Relaxed structures from a DFT study of these cases:
- trimethylaluminium adsorbed on amorphous Si3N4 with 4.3 NH2 and 4.3 NH per nm²
- the reaction N-H* + AlMe3 → N-AlMe2* + CH4 (AlMe3 = trimethylaluminium) on amorphous Si3N4 with 4.3 NH2 and 4.3 NH per nm²

They can include metastable forms and reference structures, such as a clean host or a free molecule. Learned potentials proposed many of the starting structures, and made any amorphous part.

A slab (AlC3H37N46Si31), relaxed in r2SCAN+rVV10 with the first 39 atoms held:
118
Lattice="10.7284 0 0 0.5929 10.8538 0 0 0 30" pbc="T T F"
H 2.188 4.547 6
H 5.754 2.33 6.18
H 10.494 4.26 6.169
H 3.997 7.335 6.398
H 6.981 8.052 6.418
H 3.483 2.948 6.589
H 6.258 10.457 6.727
H 5.228 4.858 6.786
Si 1.007 4.578 6.898
H 1.956 8.568 7.009
H 10.335 1.802 7.178
N 3.734 6.919 7.282
Si 5.192 1.868 7.478
N 3.711 2.662 7.536
N 8.811 6.255 7.483
H 2.967 10.382 7.474
N 5.474 0.144 7.553
H 8.732 0.884 7.606
H 11.187 8.916 7.608
N 0.959 6.191 7.706
Si 7.428 7.49 7.714
N 8.138 0.096 7.828
Si 4.791 5.75 7.882
Si 2.231 7.385 7.867
N 10.335 8.554 8.019
N 1.193 3.546 8.276
Si 10.277 6.88 8.401
N 3.258 10.443 8.433
Si 10.619 2.415 8.501
N 6.178 6.616 8.522
Si 6.696 0.455 8.708
N 6.376 2.136 8.84
Si 2.89 3.427 8.774
Si 9.291 9.658 8.783
Si 8.696 4.95 8.914
N 7.897 8.588 8.904
N 9.094 3.269 8.985
N 3.942 4.813 9.137
N 2.371 7.853 9.543
Si 2.265 0.794 9.615
N 0.545 1.14 9.556
Si 3.49 9.262 9.632
Si 7.493 3.031 9.839
N 9.803 5.961 9.79
N 7.276 4.744 9.894
N 3.075 2.263 9.998
N 4.982 8.625 9.998
Si 6.639 8.921 10.042
Si 6.426 6.206 10.219
N 7.104 10.534 10.341
N 9.647 10.535 10.305
Si 3.931 5.094 10.822
N 3.432 10.562 10.807
Si 10.529 0.268 10.889
Si 1.97 7.08 11.102
N 7.026 7.599 11.115
N 5.011 6.286 11.238
N 2.311 5.35 11.301
N 7.782 2.462 11.459
Si 10.027 5.754 11.454
Si 8.43 10.348 11.503
Si 3.662 2.445 11.618
N 4.644 3.787 11.59
Si 4.712 7.946 11.623
N 0.973 9.68 11.595
N 10.519 4.118 11.845
N 0.389 7.049 11.767
N 3.036 8.002 12.134
N 4.739 1.268 12.244
N 10.483 1.358 12.255
Si 9.415 2.76 12.282
Si 1.455 4.237 12.345
N 8.977 8.871 12.337
Si 4.376 10.707 12.27
Si 10.644 8.584 12.414
H 5.099 4.007 12.471
N 8.724 6.038 12.523
Si 6.444 1.776 12.551
N 2.226 2.707 12.578
Si 7.925 7.534 12.558
N 5.249 9.279 12.601
Si 2.146 9.375 12.836
N 7.378 0.386 12.894
Si 1.262 1.404 13.226
H 8.586 5.341 13.248
N 2.934 10.844 13.309
H 5.833 9.147 13.423
H 7.861 10.672 13.722
N 6.187 2.865 13.837
H 1.236 5.996 13.843
N 8.989 3.181 13.911
H 4.898 5.647 13.934
N 0.86 8.822 13.865
N 1.46 5.007 13.984
H 6.851 3.557 14.141
N 7.108 7.759 14.056
H 8.397 2.492 14.363
H 5.365 2.804 14.417
H 6.38 7.116 14.352
H 9.844 3.189 14.464
H 0.664 4.636 14.504
H 4.168 7.117 14.591
H 0.946 8.208 14.662
N 0.733 1.871 14.8
C 4.412 6.075 14.817
H 7.719 7.957 14.838
H 10.759 1.248 15.184
H 3.513 2.457 15.2
H 1.485 1.957 15.473
Al 2.863 5.031 15.468
H 5.146 6.072 15.634
C 3.425 3.198 16.004
H 4.417 3.273 16.467
H 1.494 6.993 16.553
H 2.788 2.756 16.78
C 1.766 5.966 16.83
H 0.827 5.446 17.057
H 2.298 6.051 17.784

A slab (AlC3H37N46Si31), relaxed in r2SCAN+rVV10 with the first 39 atoms held:
118
Lattice="10.7284 0 0 0.5929 10.8538 0 0 0 30" pbc="T T F"
H 2.188 4.547 6
H 5.754 2.33 6.18
H 10.494 4.26 6.169
H 3.997 7.335 6.398
H 6.981 8.052 6.418
H 3.483 2.948 6.589
H 6.258 10.457 6.727
H 5.228 4.858 6.786
Si 1.007 4.578 6.898
H 1.956 8.568 7.009
H 10.335 1.802 7.178
N 3.734 6.919 7.282
Si 5.192 1.868 7.478
N 3.711 2.662 7.536
N 8.811 6.255 7.483
H 2.967 10.382 7.474
N 5.474 0.144 7.553
H 8.732 0.884 7.606
H 11.187 8.916 7.608
N 0.959 6.191 7.706
Si 7.428 7.49 7.714
N 8.138 0.096 7.828
Si 4.791 5.75 7.882
Si 2.231 7.385 7.867
N 10.335 8.554 8.019
N 1.193 3.546 8.276
Si 10.277 6.88 8.401
N 3.258 10.443 8.433
Si 10.619 2.415 8.501
N 6.178 6.616 8.522
Si 6.696 0.455 8.708
N 6.376 2.136 8.84
Si 2.89 3.427 8.774
Si 9.291 9.658 8.783
Si 8.696 4.95 8.914
N 7.897 8.588 8.904
N 9.094 3.269 8.985
N 3.942 4.813 9.137
N 2.371 7.853 9.543
Si 2.256 0.791 9.62
N 0.534 1.139 9.569
Si 3.487 9.26 9.628
Si 7.494 3.032 9.841
N 9.804 5.945 9.783
N 7.273 4.744 9.888
N 3.076 2.255 9.991
N 4.981 8.628 10
Si 6.639 8.921 10.039
Si 6.431 6.205 10.22
N 7.102 10.534 10.341
N 9.647 10.51 10.323
Si 3.932 5.091 10.823
N 3.409 10.55 10.816
Si 10.512 0.29 10.913
Si 1.97 7.057 11.083
N 7.033 7.603 11.111
N 5.018 6.284 11.249
N 2.31 5.343 11.283
Si 10.031 5.748 11.45
N 7.779 2.474 11.464
Si 8.416 10.337 11.516
Si 3.649 2.449 11.615
N 4.643 3.784 11.588
Si 4.712 7.945 11.616
N 11.099 7.079 11.673
N 0.942 9.718 11.676
N 10.523 4.13 11.88
N 3.032 7.984 12.131
N 4.724 1.266 12.239
N 10.471 1.373 12.284
Si 9.416 2.784 12.306
Si 4.362 10.706 12.277
Si 1.458 4.279 12.407
Si 10.626 8.556 12.376
N 8.964 8.871 12.391
Si 6.433 1.778 12.542
H 5.105 3.991 12.471
N 8.717 6.031 12.506
N 2.225 2.708 12.57
Si 7.914 7.519 12.566
N 5.239 9.276 12.602
Si 2.159 9.351 12.83
N 7.342 0.378 12.881
Si 1.267 1.427 13.242
H 8.637 5.375 13.275
N 2.913 10.827 13.329
H 5.78 9.129 13.449
N 6.169 2.884 13.821
H 7.963 10.754 13.769
N 8.979 3.178 13.939
N 1.488 5.149 13.906
N 0.918 8.57 13.883
H 1.169 7.592 14.072
N 7.049 7.663 14.054
H 6.935 3.421 14.202
H 2.408 5.486 14.167
H 6.441 6.897 14.317
H 8.569 2.398 14.444
H 5.44 2.682 14.486
H 9.82 3.413 14.458
H 9.224 0.26 14.681
H 1.081 4.686 14.709
N 0.825 1.937 14.827
H 7.642 7.885 14.847
H 0.13 1.367 15.296
H 1.624 2.017 15.445
H 9.642 6.82 15.364
C 9.726 10.544 15.611
Al 11.02 9.027 15.743
H 8.69 10.183 15.662
C 10.141 7.301 16.216
H 2.508 10.286 16.28
H 9.239 0.395 16.446
H 10.862 6.565 16.591
H 2.669 8.585 16.681
C 1.971 9.431 16.705
H 9.386 7.413 17.003
H 1.801 9.654 17.764

A slab (AlC3H37N46Si31), relaxed in r2SCAN+rVV10 with the first 39 atoms held:
118
Lattice="10.7284 0 0 0.5929 10.8538 0 0 0 30" pbc="T T F"
H 2.188 4.547 6
H 5.754 2.33 6.18
H 10.494 4.26 6.169
H 3.997 7.335 6.398
H 6.981 8.052 6.418
H 3.483 2.948 6.589
H 6.258 10.457 6.727
H 5.228 4.858 6.786
Si 1.007 4.578 6.898
H 1.956 8.568 7.009
H 10.335 1.802 7.178
N 3.734 6.919 7.282
Si 5.192 1.868 7.478
N 3.711 2.662 7.536
N 8.811 6.255 7.483
H 2.967 10.382 7.474
N 5.474 0.144 7.553
H 8.732 0.884 7.606
H 11.187 8.916 7.608
N 0.959 6.191 7.706
Si 7.428 7.49 7.714
N 8.138 0.096 7.828
Si 4.791 5.75 7.882
Si 2.231 7.385 7.867
N 10.335 8.554 8.019
N 1.193 3.546 8.276
Si 10.277 6.88 8.401
N 3.258 10.443 8.433
Si 10.619 2.415 8.501
N 6.178 6.616 8.522
Si 6.696 0.455 8.708
N 6.376 2.136 8.84
Si 2.89 3.427 8.774
Si 9.291 9.658 8.783
Si 8.696 4.95 8.914
N 7.897 8.588 8.904
N 9.094 3.269 8.985
N 3.942 4.813 9.137
N 2.371 7.853 9.543
Si 2.257 0.792 9.62
N 0.534 1.135 9.566
Si 3.489 9.259 9.627
Si 7.496 3.031 9.841
N 9.796 5.965 9.782
N 7.276 4.744 9.892
N 3.069 2.26 10.001
N 4.984 8.628 9.996
Si 6.641 8.92 10.04
Si 6.428 6.203 10.218
N 7.107 10.532 10.343
N 9.651 10.505 10.323
Si 3.927 5.088 10.826
N 3.413 10.55 10.813
Si 10.517 0.284 10.911
Si 1.98 7.045 11.09
N 7.034 7.599 11.113
N 5.015 6.282 11.244
N 2.301 5.33 11.275
Si 10.029 5.737 11.437
N 7.787 2.467 11.46
Si 8.423 10.327 11.516
Si 3.651 2.454 11.625
N 4.647 3.786 11.592
Si 4.716 7.943 11.614
N 0.39 7.042 11.731
N 0.944 9.707 11.673
N 10.52 4.114 11.807
N 3.039 7.989 12.123
N 4.735 1.269 12.236
N 10.483 1.369 12.281
Si 9.43 2.783 12.285
Si 4.379 10.708 12.268
Si 1.443 4.264 12.409
Si 10.642 8.544 12.394
N 8.978 8.856 12.392
Si 6.446 1.774 12.54
H 5.099 4.003 12.477
N 8.73 6.025 12.512
N 2.233 2.715 12.601
Si 7.919 7.51 12.565
N 5.25 9.276 12.594
Si 2.178 9.362 12.817
N 7.35 0.369 12.88
H 8.587 5.327 13.234
Si 1.272 1.415 13.254
N 2.935 10.831 13.32
H 5.791 9.13 13.441
N 6.197 2.877 13.822
H 7.959 10.744 13.767
N 9.025 3.212 13.918
N 0.952 8.595 13.894
N 1.437 4.976 13.982
N 7.048 7.66 14.048
H 1.275 7.647 14.106
H 6.961 3.424 14.192
H 0.665 5.576 14.241
H 6.408 6.918 14.303
H 9.864 3.511 14.408
H 8.635 2.451 14.466
H 5.458 2.701 14.484
H 9.168 0.211 14.703
H 1.601 4.323 14.736
H 7.635 7.868 14.848
N 0.821 1.83 14.859
H 10.739 1.351 15.231
H 9.628 6.793 15.269
H 1.576 1.705 15.524
C 9.678 10.493 15.633
H 8.645 10.126 15.686
Al 10.999 9.002 15.751
C 10.152 7.232 16.131
H 2.466 10.242 16.392
H 9.192 0.341 16.469
H 10.892 6.489 16.452
H 2.603 8.536 16.777
C 1.909 9.384 16.783
H 9.413 7.285 16.939
H 1.694 9.598 17.836

A slab (AlC3H37N46Si31), relaxed in r2SCAN+rVV10 with the first 39 atoms held:
118
Lattice="10.7284 0 0 0.5929 10.8538 0 0 0 30" pbc="T T F"
H 2.188 4.547 6
H 5.754 2.33 6.18
H 10.494 4.26 6.169
H 3.997 7.335 6.398
H 6.981 8.052 6.418
H 3.483 2.948 6.589
H 6.258 10.457 6.727
H 5.228 4.858 6.786
Si 1.007 4.578 6.898
H 1.956 8.568 7.009
H 10.335 1.802 7.178
N 3.734 6.919 7.282
Si 5.192 1.868 7.478
N 3.711 2.662 7.536
N 8.811 6.255 7.483
H 2.967 10.382 7.474
N 5.474 0.144 7.553
H 8.732 0.884 7.606
H 11.187 8.916 7.608
N 0.959 6.191 7.706
Si 7.428 7.49 7.714
N 8.138 0.096 7.828
Si 4.791 5.75 7.882
Si 2.231 7.385 7.867
N 10.335 8.554 8.019
N 1.193 3.546 8.276
Si 10.277 6.88 8.401
N 3.258 10.443 8.433
Si 10.619 2.415 8.501
N 6.178 6.616 8.522
Si 6.696 0.455 8.708
N 6.376 2.136 8.84
Si 2.89 3.427 8.774
Si 9.291 9.658 8.783
Si 8.696 4.95 8.914
N 7.897 8.588 8.904
N 9.094 3.269 8.985
N 3.942 4.813 9.137
N 2.371 7.853 9.543
Si 2.258 0.792 9.62
N 0.537 1.136 9.562
Si 3.489 9.26 9.628
Si 7.497 3.03 9.843
N 9.793 5.969 9.78
N 7.277 4.744 9.893
N 3.08 2.256 9.993
N 4.982 8.626 9.996
Si 6.64 8.922 10.04
Si 6.428 6.203 10.218
N 7.107 10.533 10.344
N 9.653 10.508 10.321
Si 3.931 5.081 10.828
N 3.413 10.55 10.817
Si 10.52 0.289 10.91
Si 1.98 7.042 11.088
N 7.026 7.601 11.116
N 5.015 6.279 11.245
N 2.308 5.326 11.296
Si 10.025 5.741 11.433
N 7.789 2.469 11.462
Si 8.425 10.327 11.515
Si 3.652 2.447 11.621
N 4.652 3.779 11.594
Si 4.721 7.94 11.615
N 0.39 7.043 11.725
N 0.946 9.704 11.662
N 10.506 4.117 11.791
N 3.038 7.979 12.127
N 4.734 1.266 12.242
N 10.494 1.371 12.277
Si 9.436 2.769 12.284
Si 4.377 10.705 12.276
Si 1.42 4.234 12.384
Si 10.64 8.546 12.382
N 8.979 8.854 12.381
Si 6.45 1.768 12.545
H 5.113 3.988 12.477
N 8.732 6.03 12.513
N 2.221 2.705 12.571
Si 7.918 7.515 12.565
N 5.244 9.272 12.6
Si 2.174 9.356 12.808
N 7.34 0.355 12.877
H 8.548 5.32 13.213
Si 1.291 1.403 13.285
N 2.931 10.813 13.328
H 5.808 9.134 13.433
N 6.218 2.879 13.825
H 8.079 10.807 13.791
N 9.067 3.203 13.926
N 0.939 8.601 13.888
N 1.249 4.795 14.011
H 1.247 7.652 14.105
N 7.056 7.661 14.052
H 7.036 3.342 14.202
H 0.646 5.573 14.238
H 9.843 3.719 14.332
H 6.45 6.9 14.332
H 8.868 2.419 14.541
H 5.527 2.651 14.525
H 2.048 4.774 14.628
H 9.209 0.256 14.848
H 7.634 7.926 14.842
N 0.917 1.645 14.919
H 0.659 2.537 15.302
H 9.673 6.765 15.376
H 8.58 9.99 15.507
H 1.312 1.019 15.602
C 9.586 10.402 15.653
Al 11.002 9.016 15.758
H 2.71 9.91 16.107
C 10.289 7.196 16.18
H 11.079 6.464 16.396
H 8.958 0.128 16.582
C 1.916 9.518 16.754
H 9.651 7.207 17.071
H 2.352 8.662 17.281
H 1.725 10.278 17.519

A slab (AlC3H37N46Si31), relaxed in r2SCAN+rVV10 with the first 39 atoms held:
118
Lattice="10.7284 0 0 0.5929 10.8538 0 0 0 30" pbc="T T F"
H 2.188 4.547 6
H 5.754 2.33 6.18
H 10.494 4.26 6.169
H 3.997 7.335 6.398
H 6.981 8.052 6.418
H 3.483 2.948 6.589
H 6.258 10.457 6.727
H 5.228 4.858 6.786
Si 1.007 4.578 6.898
H 1.956 8.568 7.009
H 10.335 1.802 7.178
N 3.734 6.919 7.282
Si 5.192 1.868 7.478
N 3.711 2.662 7.536
N 8.811 6.255 7.483
H 2.967 10.382 7.474
N 5.474 0.144 7.553
H 8.732 0.884 7.606
H 11.187 8.916 7.608
N 0.959 6.191 7.706
Si 7.428 7.49 7.714
N 8.138 0.096 7.828
Si 4.791 5.75 7.882
Si 2.231 7.385 7.867
N 10.335 8.554 8.019
N 1.193 3.546 8.276
Si 10.277 6.88 8.401
N 3.258 10.443 8.433
Si 10.619 2.415 8.501
N 6.178 6.616 8.522
Si 6.696 0.455 8.708
N 6.376 2.136 8.84
Si 2.89 3.427 8.774
Si 9.291 9.658 8.783
Si 8.696 4.95 8.914
N 7.897 8.588 8.904
N 9.094 3.269 8.985
N 3.942 4.813 9.137
N 2.371 7.853 9.543
Si 2.264 0.795 9.615
N 0.54 1.136 9.559
Si 3.487 9.26 9.628
Si 7.5 3.028 9.837
N 9.8 5.965 9.783
N 7.276 4.74 9.894
N 3.072 2.264 10.001
N 4.981 8.626 10
Si 6.64 8.916 10.041
Si 6.424 6.2 10.216
N 7.102 10.53 10.344
N 9.643 10.522 10.316
Si 3.923 5.095 10.826
N 3.433 10.56 10.803
Si 10.529 0.258 10.891
Si 1.964 7.069 11.108
N 7.037 7.588 11.098
N 5.012 6.285 11.247
N 2.301 5.343 11.295
Si 10.031 5.749 11.44
N 7.805 2.454 11.453
Si 8.422 10.341 11.513
Si 3.668 2.45 11.62
N 4.642 3.793 11.594
Si 4.703 7.945 11.616
N 0.968 9.67 11.595
N 10.519 4.114 11.797
N 11.107 7.051 11.763
N 3.036 7.992 12.146
N 4.752 1.27 12.236
N 10.5 1.352 12.268
Si 9.444 2.767 12.268
Si 4.389 10.707 12.255
Si 1.434 4.245 12.38
Si 10.633 8.578 12.424
N 8.954 8.864 12.373
Si 6.462 1.785 12.547
H 5.114 3.995 12.473
N 8.731 6.029 12.514
Si 7.914 7.511 12.548
N 2.234 2.707 12.59
N 5.268 9.279 12.585
Si 2.142 9.364 12.835
N 7.395 0.396 12.903
Si 1.303 1.383 13.205
H 8.534 5.308 13.196
N 2.943 10.829 13.298
H 5.732 9.112 13.472
H 7.854 10.679 13.726
N 6.22 2.925 13.792
N 9.064 3.238 13.896
N 0.851 8.838 13.867
N 1.302 4.806 14.024
N 7.029 7.628 14.035
H 7.007 3.463 14.122
H 0.902 5.73 14.137
H 9.816 3.757 14.335
H 6.413 6.861 14.276
H 8.703 2.539 14.532
H 5.532 2.725 14.509
H 2.159 4.763 14.563
H 0.938 8.262 14.69
H 7.589 7.856 14.846
N 0.869 1.729 14.894
H 0.735 2.737 14.999
H 4.234 1.307 15.138
H 10.701 1.297 15.111
H 3.769 2.963 15.569
C 3.834 1.933 15.942
H 3.032 9.585 16.006
Al 2.054 1.257 16.502
H 1.43 9.822 16.705
H 4.562 1.932 16.76
C 2.473 10.157 16.754
H 1.114 3.451 17.562
H 2.846 9.852 17.738
C 1.114 2.387 17.831
H 10.793 2.098 17.968
H 1.57 2.329 18.825

A slab (AlC3H37N46Si31), relaxed in r2SCAN+rVV10 with the first 39 atoms held:
118
Lattice="10.7284 0 0 0.5929 10.8538 0 0 0 30" pbc="T T F"
H 2.188 4.547 6
H 5.754 2.33 6.18
H 10.494 4.26 6.169
H 3.997 7.335 6.398
H 6.981 8.052 6.418
H 3.483 2.948 6.589
H 6.258 10.457 6.727
H 5.228 4.858 6.786
Si 1.007 4.578 6.898
H 1.956 8.568 7.009
H 10.335 1.802 7.178
N 3.734 6.919 7.282
Si 5.192 1.868 7.478
N 3.711 2.662 7.536
N 8.811 6.255 7.483
H 2.967 10.382 7.474
N 5.474 0.144 7.553
H 8.732 0.884 7.606
H 11.187 8.916 7.608
N 0.959 6.191 7.706
Si 7.428 7.49 7.714
N 8.138 0.096 7.828
Si 4.791 5.75 7.882
Si 2.231 7.385 7.867
N 10.335 8.554 8.019
N 1.193 3.546 8.276
Si 10.277 6.88 8.401
N 3.258 10.443 8.433
Si 10.619 2.415 8.501
N 6.178 6.616 8.522
Si 6.696 0.455 8.708
N 6.376 2.136 8.84
Si 2.89 3.427 8.774
Si 9.291 9.658 8.783
Si 8.696 4.95 8.914
N 7.897 8.588 8.904
N 9.094 3.269 8.985
N 3.942 4.813 9.137
N 2.371 7.853 9.543
N 0.541 1.13 9.55
Si 2.265 0.796 9.615
Si 3.488 9.26 9.627
Si 7.5 3.028 9.837
N 9.796 5.971 9.783
N 7.275 4.74 9.893
N 3.066 2.268 10.01
N 4.982 8.625 9.998
Si 6.641 8.917 10.041
Si 6.425 6.199 10.215
N 7.101 10.531 10.345
N 9.643 10.517 10.314
Si 3.917 5.094 10.827
N 3.436 10.56 10.804
Si 10.526 0.261 10.883
Si 1.964 7.064 11.106
N 7.035 7.589 11.101
N 5.012 6.282 11.244
N 2.294 5.339 11.29
Si 10.032 5.751 11.438
N 7.803 2.457 11.454
Si 8.422 10.341 11.513
Si 3.653 2.45 11.637
N 4.624 3.794 11.609
Si 4.708 7.941 11.613
N 0.969 9.677 11.6
N 10.518 4.114 11.776
N 11.109 7.053 11.767
N 3.039 7.988 12.141
N 4.749 1.274 12.246
N 10.492 1.358 12.246
Si 9.446 2.774 12.259
Si 4.396 10.705 12.256
Si 1.425 4.247 12.388
Si 10.636 8.581 12.424
N 8.958 8.865 12.375
Si 6.463 1.788 12.548
H 5.105 4.004 12.481
N 8.729 6.028 12.508
Si 7.917 7.512 12.548
N 2.213 2.699 12.609
N 5.271 9.276 12.582
Si 2.152 9.359 12.826
N 7.391 0.396 12.9
Si 1.287 1.363 13.2
H 8.559 5.318 13.21
N 2.953 10.821 13.301
H 5.745 9.108 13.464
H 7.867 10.687 13.731
N 6.241 2.927 13.794
N 9.104 3.252 13.894
N 0.862 8.838 13.874
N 1.274 4.822 14.01
N 7.041 7.635 14.039
H 7.006 3.508 14.096
H 0.971 5.778 14.14
H 9.84 3.805 14.325
H 6.442 6.862 14.302
H 8.674 2.613 14.548
H 5.519 2.793 14.491
H 2.024 4.607 14.654
H 0.962 8.201 14.651
H 7.601 7.898 14.84
N 0.754 1.478 14.891
H 10.685 2.104 14.964
H 0.389 0.543 15.097
H 4.059 1.652 15.181
H 3.661 3.373 15.265
C 3.676 2.441 15.84
Al 1.915 1.844 16.534
H 2.99 10.161 16.625
H 4.398 2.57 16.654
H 0.631 4.101 16.805
C 1.958 0.031 17.323
C 0.786 3.208 17.422
H 1.555 10.509 17.587
H 10.519 2.818 17.671
H 3.147 10.83 18.239
H 1.213 3.559 18.367

A slab (H28N46Si31), relaxed in r2SCAN+rVV10 with the first 39 atoms held:
105
Lattice="10.7284 0 0 0.5929 10.8538 0 0 0 30" pbc="T T F"
H 2.188 4.547 6
H 5.754 2.33 6.18
H 10.494 4.26 6.169
H 3.997 7.335 6.398
H 6.981 8.052 6.418
H 3.483 2.948 6.589
H 6.258 10.457 6.727
H 5.228 4.858 6.786
Si 1.007 4.578 6.898
H 1.956 8.568 7.009
H 10.335 1.802 7.178
N 3.734 6.919 7.282
Si 5.192 1.868 7.478
N 3.711 2.662 7.536
N 8.811 6.255 7.483
H 2.967 10.382 7.474
N 5.474 0.144 7.553
H 8.732 0.884 7.606
H 11.187 8.916 7.608
N 0.959 6.191 7.706
Si 7.428 7.49 7.714
N 8.138 0.096 7.828
Si 4.791 5.75 7.882
Si 2.231 7.385 7.867
N 10.335 8.554 8.019
N 1.193 3.546 8.276
Si 10.277 6.88 8.401
N 3.258 10.443 8.433
Si 10.619 2.415 8.501
N 6.178 6.616 8.522
Si 6.696 0.455 8.708
N 6.376 2.136 8.84
Si 2.89 3.427 8.774
Si 9.291 9.658 8.783
Si 8.696 4.95 8.914
N 7.897 8.588 8.904
N 9.094 3.269 8.985
N 3.942 4.813 9.137
N 2.371 7.853 9.543
Si 2.261 0.795 9.615
N 0.538 1.137 9.562
Si 3.485 9.261 9.629
Si 7.496 3.029 9.838
N 9.804 5.959 9.787
N 7.274 4.74 9.891
N 3.076 2.261 9.996
N 4.979 8.626 9.999
Si 6.638 8.916 10.039
Si 6.424 6.199 10.215
N 7.1 10.53 10.344
N 9.643 10.519 10.316
Si 3.916 5.099 10.822
N 3.425 10.559 10.807
Si 10.523 0.267 10.898
Si 1.961 7.07 11.101
N 7.038 7.588 11.097
N 5.012 6.284 11.248
N 2.29 5.348 11.266
Si 10.04 5.742 11.45
N 7.787 2.46 11.458
Si 8.422 10.338 11.511
Si 3.652 2.448 11.62
N 4.63 3.794 11.596
Si 4.698 7.945 11.615
N 0.963 9.682 11.612
N 10.531 4.112 11.832
N 11.107 7.057 11.759
N 3.032 7.994 12.141
N 4.74 1.269 12.238
N 10.479 1.355 12.27
Si 9.434 2.774 12.275
Si 4.377 10.706 12.261
Si 1.47 4.263 12.397
Si 10.635 8.577 12.424
N 8.956 8.863 12.377
Si 6.447 1.776 12.541
H 5.078 4.029 12.475
N 8.728 6.022 12.513
Si 7.918 7.506 12.541
N 2.223 2.694 12.58
N 5.263 9.278 12.585
Si 2.144 9.367 12.838
N 7.383 0.391 12.898
Si 1.269 1.398 13.224
H 8.582 5.319 13.229
N 2.944 10.831 13.316
H 5.762 9.12 13.453
H 7.847 10.672 13.72
N 6.191 2.852 13.844
N 9.001 3.202 13.907
N 0.858 8.815 13.877
N 1.619 4.979 13.955
N 7.028 7.63 14.032
H 1.298 5.93 14.065
H 6.898 3.481 14.189
H 6.373 6.884 14.233
H 8.551 2.447 14.414
H 5.348 2.807 14.391
H 9.848 3.427 14.422
H 0.965 8.148 14.627
H 1.366 4.408 14.749
N 0.784 1.827 14.832
H 7.614 7.767 14.845
H 10.739 1.269 15.174
H 1.544 1.729 15.495

A slab (AlC2H33N46Si31), relaxed in r2SCAN+rVV10 with the first 39 atoms held:
113
Lattice="10.7284 0 0 0.5929 10.8538 0 0 0 30" pbc="T T F"
H 2.188 4.547 6
H 5.754 2.33 6.18
H 10.494 4.26 6.169
H 3.997 7.335 6.398
H 6.981 8.052 6.418
H 3.483 2.948 6.589
H 6.258 10.457 6.727
H 5.228 4.858 6.786
Si 1.007 4.578 6.898
H 1.956 8.568 7.009
H 10.335 1.802 7.178
N 3.734 6.919 7.282
Si 5.192 1.868 7.478
N 3.711 2.662 7.536
N 8.811 6.255 7.483
H 2.967 10.382 7.474
N 5.474 0.144 7.553
H 8.732 0.884 7.606
H 11.187 8.916 7.608
N 0.959 6.191 7.706
Si 7.428 7.49 7.714
N 8.138 0.096 7.828
Si 4.791 5.75 7.882
Si 2.231 7.385 7.867
N 10.335 8.554 8.019
N 1.193 3.546 8.276
Si 10.277 6.88 8.401
N 3.258 10.443 8.433
Si 10.619 2.415 8.501
N 6.178 6.616 8.522
Si 6.696 0.455 8.708
N 6.376 2.136 8.84
Si 2.89 3.427 8.774
Si 9.291 9.658 8.783
Si 8.696 4.95 8.914
N 7.897 8.588 8.904
N 9.094 3.269 8.985
N 3.942 4.813 9.137
N 2.371 7.853 9.543
Si 2.265 0.794 9.617
N 0.545 1.14 9.554
Si 3.488 9.259 9.625
Si 7.496 3.03 9.838
N 9.801 5.956 9.782
N 7.274 4.742 9.893
N 3.072 2.265 10.004
N 4.98 8.621 10.002
Si 6.639 8.917 10.041
Si 6.425 6.201 10.217
N 7.1 10.532 10.341
N 9.646 10.54 10.306
Si 3.922 5.093 10.822
N 3.437 10.555 10.805
Si 10.53 0.277 10.888
Si 1.965 7.067 11.104
N 7.03 7.593 11.108
N 5.013 6.282 11.248
N 2.311 5.344 11.307
Si 10.038 5.749 11.443
N 7.784 2.462 11.46
Si 8.427 10.351 11.5
Si 3.651 2.455 11.628
N 4.651 3.786 11.584
Si 4.707 7.943 11.621
N 0.98 9.686 11.576
N 11.101 7.074 11.715
N 10.518 4.114 11.827
N 4.739 1.271 12.242
N 3.032 7.984 12.165
N 10.494 1.361 12.261
Si 9.429 2.77 12.28
N 8.969 8.877 12.34
Si 4.381 10.707 12.264
Si 1.433 4.277 12.424
Si 10.641 8.59 12.384
Si 6.447 1.774 12.542
H 5.114 4.018 12.455
N 8.732 6.033 12.514
Si 7.937 7.527 12.542
N 2.238 2.727 12.611
N 5.258 9.276 12.596
Si 2.14 9.386 12.825
N 7.382 0.389 12.892
Si 1.276 1.415 13.234
H 8.59 5.33 13.232
N 2.944 10.842 13.307
H 5.8 9.125 13.44
H 7.86 10.675 13.719
N 0.84 8.846 13.846
N 6.193 2.833 13.859
N 9.007 3.188 13.915
H 4.801 5.705 13.868
N 1.33 5.039 13.965
N 7.116 7.714 14.058
H 6.85 3.53 14.17
H 0.366 5.165 14.254
H 8.457 2.47 14.376
H 5.316 2.828 14.351
H 9.876 3.228 14.449
H 6.535 6.95 14.379
H 0.89 8.234 14.645
N 0.749 1.815 14.828
H 7.736 7.99 14.809
C 4.402 5.803 14.88
Al 2.464 5.986 14.962
H 0.137 1.114 15.231
H 4.829 6.699 15.342
H 1.505 1.989 15.477
H 4.75 4.948 15.469
H 0.639 7.01 16.531
C 1.731 6.961 16.494
H 2.11 7.985 16.568
H 2.053 6.457 17.413
